Relaxed structures from a DFT study of the fcc Cu(111) / fcc Rh(111) junction

They can include metastable forms and reference structures, such as a clean host or a free molecule. Learned potentials proposed many of the starting structures, and made any amorphous part.

The stack (Cu20Rh20), relaxed in r2SCAN under constraints:
40
Lattice="5.2158 0 0 -2.6079 4.517 0 0 0 33" pbc="T T F"
Cu 0 1.506 6.5
Cu 2.608 1.506 6.5
Cu -1.304 3.764 6.5
Cu 1.304 3.764 6.5
Cu 1.304 0.753 8.517
Cu 3.912 0.753 8.517
Cu 0 3.011 8.517
Cu 2.608 3.011 8.517
Cu 1.304 2.253 10.531
Cu 3.911 2.253 10.531
Cu 0 4.511 10.531
Cu 2.608 4.512 10.531
Cu -0.001 1.499 12.55
Cu 2.607 1.499 12.55
Cu -1.304 3.758 12.55
Cu 1.303 3.758 12.55
Cu 1.303 0.75 14.56
Cu 3.911 0.75 14.56
Cu -0.001 3.008 14.56
Cu 2.607 3.008 14.56
Rh 1.303 2.255 16.721
Rh 3.911 2.254 16.721
Rh -0.001 4.513 16.721
Rh 2.607 4.513 16.721
Rh 1.303 0.743 18.947
Rh 3.911 0.743 18.947
Rh -0.001 3.002 18.947
Rh 2.607 3.002 18.947
Rh -0.001 1.495 21.182
Rh 2.607 1.495 21.182
Rh -1.305 3.754 21.182
Rh 1.303 3.754 21.182
Rh 1.303 2.248 23.402
Rh 3.911 2.248 23.402
Rh -0.001 4.506 23.402
Rh 2.607 4.506 23.402
Rh 1.303 0.742 25.633
Rh 3.911 0.742 25.633
Rh -0.001 3 25.633
Rh 2.607 3 25.633

The stack (Cu20Rh20), relaxed in r2SCAN under constraints:
40
Lattice="5.2158 0 0 -2.6079 4.517 0 0 0 33" pbc="T T F"
Cu 0 1.506 6.5
Cu 2.608 1.506 6.5
Cu -1.304 3.764 6.5
Cu 1.304 3.764 6.5
Cu 1.304 0.753 8.517
Cu 3.912 0.753 8.517
Cu 0 3.011 8.517
Cu 2.608 3.011 8.517
Cu 1.304 2.251 10.531
Cu 3.912 2.251 10.531
Cu 0 4.509 10.531
Cu 2.608 4.509 10.531
Cu 0 1.496 12.551
Cu 2.608 1.496 12.551
Cu -1.304 3.755 12.551
Cu 1.304 3.755 12.551
Cu 1.304 0.745 14.563
Cu 3.912 0.745 14.563
Cu 0 3.003 14.563
Cu 2.608 3.003 14.563
Rh 1.304 2.252 16.716
Rh 3.912 2.252 16.716
Rh 0 4.51 16.716
Rh 2.608 4.51 16.716
Rh 0 1.502 18.94
Rh 2.608 1.502 18.94
Rh -1.304 3.761 18.94
Rh 1.304 3.761 18.94
Rh 1.304 0.75 21.177
Rh 3.912 0.75 21.177
Rh 0 3.008 21.177
Rh 2.608 3.008 21.177
Rh 1.304 2.254 23.393
Rh 3.912 2.254 23.393
Rh 0 4.513 23.393
Rh 2.608 4.513 23.393
Rh 0 1.501 25.625
Rh 2.608 1.501 25.625
Rh -1.304 3.76 25.625
Rh 1.304 3.76 25.625

The stack (Cu20Rh20), relaxed in r2SCAN under constraints:
40
Lattice="5.2158 0 0 -2.6079 4.517 0 0 0 33" pbc="T T F"
Cu 0 1.506 6.5
Cu 2.608 1.506 6.5
Cu -1.304 3.764 6.5
Cu 1.304 3.764 6.5
Cu 1.304 0.753 8.517
Cu 3.912 0.753 8.517
Cu 0 3.011 8.517
Cu 2.608 3.011 8.517
Cu 1.304 2.252 10.531
Cu 3.912 2.251 10.531
Cu 0 4.51 10.531
Cu 2.608 4.51 10.531
Cu 0 1.498 12.549
Cu 2.608 1.498 12.549
Cu -1.304 3.756 12.549
Cu 1.304 3.756 12.549
Cu 1.304 0.747 14.567
Cu 3.912 0.747 14.567
Cu 0 3.006 14.567
Cu 2.607 3.006 14.567
Rh 0 1.499 16.726
Rh 2.608 1.499 16.726
Rh -1.304 3.757 16.726
Rh 1.304 3.757 16.726
Rh 1.304 2.248 18.947
Rh 3.911 2.248 18.947
Rh 0 4.506 18.947
Rh 2.608 4.506 18.947
Rh 1.304 0.742 21.185
Rh 3.912 0.742 21.185
Rh 0 3 21.185
Rh 2.608 3 21.185
Rh 0 1.495 23.401
Rh 2.608 1.495 23.401
Rh -1.304 3.754 23.401
Rh 1.304 3.754 23.401
Rh 1.304 2.248 25.633
Rh 3.911 2.248 25.633
Rh 0 4.507 25.633
Rh 2.608 4.507 25.633

The stack (Cu20Rh20), relaxed in r2SCAN under constraints:
40
Lattice="5.2158 0 0 -2.6079 4.517 0 0 0 33" pbc="T T F"
Cu 0 1.506 6.5
Cu 2.608 1.506 6.5
Cu -1.304 3.764 6.5
Cu 1.304 3.764 6.5
Cu 1.304 0.753 8.517
Cu 3.912 0.753 8.517
Cu 0 3.011 8.517
Cu 2.608 3.011 8.517
Cu 1.304 2.252 10.531
Cu 3.911 2.252 10.531
Cu 0 4.51 10.531
Cu 2.607 4.51 10.531
Cu -0.001 1.497 12.55
Cu 2.607 1.497 12.55
Cu -1.305 3.756 12.55
Cu 1.303 3.755 12.55
Cu 1.303 0.746 14.566
Cu 3.911 0.746 14.566
Cu -0.001 3.004 14.566
Cu 2.607 3.004 14.566
Rh -0.002 1.499 16.735
Rh 2.606 1.499 16.735
Rh -1.305 3.758 16.735
Rh 1.302 3.758 16.735
Rh 1.302 0.752 18.958
Rh 3.91 0.752 18.958
Rh -0.001 3.011 18.958
Rh 2.606 3.011 18.958
Rh 1.303 2.258 21.193
Rh 3.91 2.258 21.193
Rh -0.001 4.516 21.193
Rh 2.607 4.516 21.193
Rh -0.001 1.506 23.413
Rh 2.607 1.506 23.413
Rh -1.305 3.764 23.413
Rh 1.303 3.764 23.413
Rh 1.303 0.753 25.644
Rh 3.911 0.753 25.644
Rh -0.001 3.011 25.644
Rh 2.607 3.011 25.644

The stack (Cu20Rh20), relaxed in r2SCAN under constraints:
40
Lattice="5.2158 0 0 -2.6079 4.517 0 0 0 33" pbc="T T F"
Cu 0 1.506 6.5
Cu 2.608 1.506 6.5
Cu -1.304 3.764 6.5
Cu 1.304 3.764 6.5
Cu 1.304 0.753 8.517
Cu 3.912 0.753 8.517
Cu 0 3.011 8.517
Cu 2.608 3.011 8.517
Cu 1.304 2.253 10.53
Cu 3.912 2.253 10.53
Cu 0 4.511 10.53
Cu 2.608 4.511 10.53
Cu -0.001 1.499 12.554
Cu 2.607 1.499 12.554
Cu -1.305 3.758 12.554
Cu 1.303 3.758 12.554
Cu 1.303 2.251 14.575
Cu 3.911 2.251 14.575
Cu -0.001 4.51 14.575
Cu 2.607 4.51 14.575
Rh -0.001 1.499 16.743
Rh 2.607 1.499 16.743
Rh -1.305 3.757 16.743
Rh 1.303 3.757 16.743
Rh 1.303 2.246 18.967
Rh 3.911 2.246 18.967
Rh -0.001 4.504 18.967
Rh 2.607 4.504 18.967
Rh 1.303 0.74 21.202
Rh 3.911 0.74 21.202
Rh -0.001 2.999 21.202
Rh 2.607 2.999 21.202
Rh -0.001 1.492 23.421
Rh 2.607 1.492 23.421
Rh -1.305 3.751 23.421
Rh 1.303 3.751 23.421
Rh 1.303 2.245 25.653
Rh 3.911 2.245 25.653
Rh -0.001 4.504 25.653
Rh 2.607 4.504 25.653

The stack (Cu20Rh20), relaxed in r2SCAN under constraints:
40
Lattice="5.2158 0 0 -2.6079 4.517 0 0 0 33" pbc="T T F"
Cu 0 1.506 6.5
Cu 2.608 1.506 6.5
Cu -1.304 3.764 6.5
Cu 1.304 3.764 6.5
Cu 1.304 0.753 8.517
Cu 3.912 0.753 8.517
Cu 0 3.011 8.517
Cu 2.608 3.011 8.517
Cu 1.304 2.251 10.531
Cu 3.911 2.251 10.531
Cu 0 4.51 10.531
Cu 2.608 4.509 10.531
Cu -0.001 1.496 12.551
Cu 2.607 1.496 12.552
Cu -1.304 3.754 12.552
Cu 1.304 3.754 12.552
Cu 1.303 0.745 14.563
Cu 3.911 0.745 14.563
Cu -0.001 3.004 14.563
Cu 2.607 3.004 14.563
Rh 1.303 2.252 16.712
Rh 3.911 2.252 16.712
Rh -0.001 4.511 16.712
Rh 2.607 4.511 16.712
Rh -0.001 1.502 18.951
Rh 2.607 1.502 18.951
Rh -1.305 3.76 18.951
Rh 1.303 3.76 18.951
Rh 1.303 2.254 21.197
Rh 3.911 2.254 21.197
Rh -0.001 4.513 21.197
Rh 2.607 4.513 21.197
Rh 1.303 0.749 23.41
Rh 3.911 0.749 23.41
Rh -0.001 3.007 23.41
Rh 2.607 3.007 23.41
Rh -0.001 1.502 25.642
Rh 2.607 1.502 25.642
Rh -1.305 3.76 25.642
Rh 1.303 3.76 25.642

One of the parted halves (Cu20), relaxed in r2SCAN with the first 8 atoms held:
20
Lattice="5.2158 0 0 -2.6079 4.517 0 0 0 33" pbc="T T F"
Cu 0 1.506 6.5
Cu 2.608 1.506 6.5
Cu -1.304 3.764 6.5
Cu 1.304 3.764 6.5
Cu 1.304 0.753 8.517
Cu 3.912 0.753 8.517
Cu 0 3.011 8.517
Cu 2.608 3.011 8.517
Cu 0 0.003 10.532
Cu 2.608 0.001 10.532
Cu -1.305 2.26 10.532
Cu 1.305 2.261 10.532
Cu -0.001 1.51 12.548
Cu 2.606 1.51 12.548
Cu -1.304 3.767 12.548
Cu 1.304 3.769 12.549
Cu 1.304 0.764 14.538
Cu 3.912 0.763 14.54
Cu -0.001 3.021 14.538
Cu 2.608 3.022 14.539

One of the parted halves (Rh20), relaxed in r2SCAN with the first 8 atoms held:
20
Lattice="5.2158 0 0 -2.6079 4.517 0 0 0 33" pbc="T T F"
Rh 1.304 2.254 23.393
Rh 3.912 2.254 23.393
Rh 0 4.513 23.393
Rh 2.608 4.513 23.393
Rh 0 1.501 25.625
Rh 2.608 1.501 25.625
Rh -1.304 3.76 25.625
Rh 1.304 3.76 25.625
Rh 1.304 2.248 16.74
Rh 3.912 2.248 16.74
Rh 0 4.506 16.74
Rh 2.608 4.507 16.74
Rh 0 1.497 18.938
Rh 2.609 1.497 18.938
Rh -1.303 3.756 18.938
Rh 1.304 3.756 18.938
Rh 1.304 0.746 21.167
Rh 3.912 0.747 21.167
Rh 0 3.005 21.167
Rh 2.608 3.005 21.167
